Relaxed crystal structures

SrCu6As4 (P-6m2), relaxed in r2SCAN:
{"group": "P-6m2", "cell": {"a": 7.162, "c": 3.968}, "sites": [["Sr", "1a", 0, 0, 0], ["Cu", "3k", 0.2077, 0.7923, 0.5], ["Cu", "3j", 0.5421, 0.4579, 0], ["As", "3k", 0.8105, 0.1895, 0.5], ["As", "1c", "1/3", "2/3", 0]]}

As (Pm-3m), no spin, relaxed in r2SCAN:
{"group": "Pm-3m", "cell": {"a": 2.706}, "sites": [["As", "1a", 0, 0, 0]]}

Ti2PdCu2 (Immm), no spin, relaxed in r2SCAN:
{"group": "Immm", "cell": {"a": 2.717, "b": 3.742, "c": 13.773}, "sites": [["Ti", "4i", 0, 0, 0.3922], ["Pd", "2a", 0, 0, 0], ["Cu", "4i", 0, 0, 0.2062]]}

CaCu6As4 (I4/mmm), relaxed in r2SCAN:
{"group": "I4/mmm", "cell": {"a": 4.078, "c": 21.478}, "sites": [["Ca", "2a", 0, 0, 0], ["Cu", "4d", 0, 0.5, 0.25], ["Cu", "8g", 0, 0.5, 0.1205], ["As", "4e", 0, 0, 0.1863], ["As", "4e", 0, 0, 0.441]]}
